Relaxed point defects in Al2Si2O7 (Aea2)

Each is one defect in a periodic cell, named by the atoms that it adds and removes. Nearby atoms may have rearranged, and its site needn't be the most stable one. Unless it was free, the lattice is the bulk crystal's, which may come from another functional.

F in place of one O atom (Al16FO55Si16, charge +1), relaxed in r2SCAN:
88
Lattice="5.7962 0 -9.8166 -5.7962 0 -9.8166 5.7962 9.9447 -2.4542" pbc="T T T"
Al 2.287 4.225 -20.375
O 3.628 5.172 -19.624
O 6.784 8.3 -17.979
Al 3.53 5.683 -17.919
F 0.46 2.592 -17.495
O 3.351 7.293 -17.473
O 0.016 0.007 -17.363
O 3.016 9.926 -17.365
O 2.172 4.716 -17.166
O 5.072 5.157 -17.16
Si -0.687 1.376 -17.051
Si 2.356 8.48 -17.068
O -0.952 1.724 -15.525
Al 5.2 5.719 -15.466
O 1.98 8.334 -15.501
O 7.72 8.41 -15.507
Al 2.315 4.239 -15.436
O 2.455 2.591 -15.115
O 5.373 7.336 -15.043
Si 3.509 1.461 -14.667
O 0.736 4.736 -14.72
O 3.64 5.191 -14.71
Si 6.361 8.523 -14.618
O -1.949 1.741 -13.069
O 3.854 1.656 -13.093
O 0.968 8.305 -13.072
O 6.749 8.362 -13.053
Al 0.612 4.242 -13.006
Al 6.402 4.237 -13.008
Al 3.519 5.729 -13.011
O 0.467 2.621 -12.573
O 3.375 7.35 -12.583
O 9.122 7.318 -12.614
O -0.1 0.022 -12.408
O 2.172 4.779 -12.27
O -0.732 5.183 -12.263
O 5.069 5.193 -12.253
O 8.731 9.928 -12.33
Si -0.614 1.518 -12.153
Si 5.211 1.459 -12.214
Si 2.326 8.494 -12.196
Si 8.099 8.459 -12.156
O 4.834 1.634 -10.64
O -1.036 1.773 -10.608
Al 2.276 4.234 -10.572
Al -0.613 5.71 -10.562
Al 5.161 5.721 -10.556
O 7.709 8.207 -10.601
O 1.953 8.324 -10.623
O 2.43 2.6 -10.179
O -0.445 7.337 -10.14
O -2.903 0.026 -10.022
O -3.441 2.637 -9.973
O 5.315 7.311 -10.025
O 5.822 9.928 -10.012
Si 3.478 1.477 -9.766
O 0.729 4.768 -9.812
O 6.509 4.756 -9.81
O 3.618 5.166 -9.801
Si -2.345 1.491 -9.684
Si 0.615 8.454 -9.724
Si 6.382 8.461 -9.691
O 3.919 1.777 -8.205
O -1.942 1.614 -8.122
Al 0.612 4.219 -8.116
Al 6.434 4.311 -8.12
Al 3.495 5.691 -8.1
O 6.792 8.338 -8.127
O 0.464 2.592 -7.726
O 3.345 7.29 -7.593
O 2.949 9.929 -7.603
O 2.161 4.742 -7.354
Si -0.56 1.451 -7.273
O 5.057 5.1 -7.34
Si 2.334 8.488 -7.253
O -0.915 1.656 -5.703
Al 2.273 4.227 -5.652
Al 5.181 5.686 -5.638
O 2.422 2.588 -5.278
O 5.392 7.305 -5.25
O 5.784 9.931 -5.122
O 0.734 4.765 -4.89
O 3.627 5.157 -4.898
Si 3.471 1.491 -4.797
Si 6.398 8.477 -4.828
Al 3.504 5.694 -3.197
O 0.458 2.612 -2.777
O 2.173 4.739 -2.438

F in place of one O atom (Al16FO55Si16, charge -1), loosely relaxed in r2SCAN:
88
Lattice="5.7962 0 -9.8166 -5.7962 0 -9.8166 5.7962 9.9447 -2.4542" pbc="T T T"
O 5.678 9.9 -19.778
O 3.648 5.155 -19.628
O 6.736 8.29 -17.959
Al 3.534 5.719 -17.933
O 3.253 7.356 -17.686
O 0.459 2.553 -17.645
O 5.153 5.38 -17.265
Si -0.613 1.471 -17.165
O 2.233 4.735 -17.144
Si 2.313 8.519 -17.144
F 4.367 3.777 -15.679
O -1.005 1.772 -15.62
O 2.008 8.297 -15.567
O 7.755 8.33 -15.533
Al 2.526 4.138 -15.433
Al 5.07 5.567 -15.444
O 2.359 2.451 -15.095
O 5.378 7.235 -15.125
Si 3.578 1.384 -14.97
O 5.771 9.876 -14.866
O 0.802 4.65 -14.717
Si 6.37 8.39 -14.672
O 3.421 5.503 -14.592
O 4.154 1.591 -13.451
O -1.845 1.664 -13.103
O 1.102 8.189 -13.078
O 6.759 8.17 -13.104
Al 0.67 4.185 -13.016
Al 6.412 4.253 -12.976
Al 3.489 5.784 -12.895
O 0.542 2.562 -12.565
O 8.66 9.898 -12.557
O 9.151 7.304 -12.48
Si 5.288 1.441 -12.313
O -0.699 5.122 -12.252
O 3.482 7.372 -12.331
Si -0.527 1.437 -12.176
O 2.162 4.786 -12.179
O 5.054 5.152 -12.198
Si 8.068 8.451 -12.183
Si 2.38 8.507 -12.118
O 4.703 1.664 -10.816
O -0.938 1.66 -10.622
Al 8.088 4.252 -10.556
O 1.944 8.448 -10.565
O 7.622 8.43 -10.625
Al 2.27 4.2 -10.505
Al -0.575 5.64 -10.537
Al 5.186 5.68 -10.495
O -3.36 2.607 -10.271
O 2.351 2.557 -10.156
O -0.364 7.273 -10.189
O -2.88 0.018 -10.06
O 5.348 7.291 -10.039
Si 3.433 1.429 -9.835
Si -2.322 1.499 -9.782
O 6.557 4.766 -9.762
O 0.724 4.684 -9.747
O 3.643 5.095 -9.749
Si 0.568 8.475 -9.706
Si 6.28 8.547 -9.702
O 3.859 1.616 -8.283
O -2.053 1.742 -8.213
Al 6.479 4.209 -8.056
O 6.7 8.471 -8.135
Al 0.563 4.185 -8.026
Al 3.523 5.582 -8.037
O 3.294 7.198 -7.656
O 3.019 9.807 -7.675
O -0.236 0.012 -7.512
O 0.278 2.602 -7.467
O 2.177 4.641 -7.315
O 5.104 5.111 -7.306
Si 2.325 8.417 -7.293
Si -0.852 1.478 -7.122
Al 2.275 4.243 -5.584
Al 5.272 5.621 -5.601
O 2.412 2.617 -5.158
O 5.444 7.26 -5.209
O 2.977 0.018 -5.116
O 5.896 9.899 -5.031
O 3.662 5.171 -4.869
Si 3.511 1.503 -4.834
O 0.748 4.801 -4.838
Si 6.482 8.418 -4.815
Al 3.544 5.7 -3.163
O 0.549 2.614 -2.759
O 2.173 4.794 -2.426

F in place of one O atom (Al16FO55Si16, atomic moments summing to 0.4 μB), loosely relaxed in r2SCAN:
88
Lattice="5.7962 0 -9.8166 -5.7962 0 -9.8166 5.7962 9.9447 -2.4542" pbc="T T T"
Al 2.378 4.14 -20.307
O 3.707 5.147 -19.618
O 6.714 8.195 -17.981
Al 3.471 5.689 -17.933
O 3.399 7.352 -17.652
O 0.488 2.683 -17.546
O 8.546 9.942 -17.371
O 0.031 0.041 -17.305
O 2.095 4.833 -17.163
Si -0.538 1.535 -17.098
O 5.023 5.173 -17.141
Si 2.431 8.511 -17.127
O 2.085 8.233 -15.567
O -0.903 1.765 -15.533
Al 2.195 4.189 -15.513
O 7.65 8.229 -15.511
Al 5.136 5.68 -15.439
O 2.519 2.631 -14.95
O 5.742 9.909 -14.977
O -2.726 0.023 -14.865
O 5.256 7.294 -14.936
O 0.641 4.681 -14.751
O 3.514 5.218 -14.775
Si 3.483 1.396 -14.611
Si -2.244 1.535 -14.636
Si 0.771 8.375 -14.624
Si 6.318 8.454 -14.61
O 3.947 1.403 -13.06
O -1.865 1.767 -13.073
Al 3.412 5.651 -13.086
O 1.289 8.011 -13.107
Al 0.537 4.204 -13.049
Al 6.366 4.221 -12.951
O 6.712 8.345 -13.04
O 0.551 2.585 -12.568
O 9.107 7.348 -12.647
O 3.121 9.792 -12.494
O 2.062 4.795 -12.298
O -0.792 5.148 -12.282
O 4.955 5.13 -12.334
Si 5.302 1.371 -12.155
Si -0.527 1.465 -12.193
Si 8.104 8.514 -12.199
O 3.552 7.13 -12.144
Si 2.479 8.391 -12.074
Al 4.668 6.1 -10.834
O -0.842 1.597 -10.609
O 4.896 1.579 -10.601
Al 2.19 4.271 -10.586
Al -0.606 5.722 -10.596
O 7.786 8.336 -10.619
O 2.003 8.41 -10.544
O -3.283 2.453 -10.342
O -0.374 7.364 -10.299
O 2.557 2.692 -10.154
O 5.787 9.941 -10.099
O 2.866 0.049 -10.023
O 5.464 7.318 -10.013
F 5.65 4.641 -9.899
O 3.305 5.454 -9.86
Si -2.228 1.387 -9.789
O 0.643 4.715 -9.812
Si 3.526 1.49 -9.736
Si 0.592 8.5 -9.724
Si 6.455 8.532 -9.712
Al 6.376 4.302 -8.28
O -1.952 1.642 -8.21
O 3.895 1.657 -8.165
Al 0.562 4.242 -8.098
Al 3.452 5.736 -8.113
O 6.832 8.472 -8.144
O 0.421 2.619 -7.66
O 3.357 7.351 -7.614
O 5.017 5.186 -7.396
Si -0.607 1.448 -7.302
O 2.11 4.787 -7.344
Si 2.25 8.446 -7.253
O -0.994 1.532 -5.735
Al 5.143 5.693 -5.688
Al 2.24 4.246 -5.645
O 2.461 2.622 -5.248
O 5.472 7.288 -5.225
O 0.687 4.744 -4.861
O 3.576 5.214 -4.903
O 6.023 9.879 -4.921
Al 3.442 5.702 -3.186
O 0.446 2.573 -2.81
O 2.122 4.762 -2.367
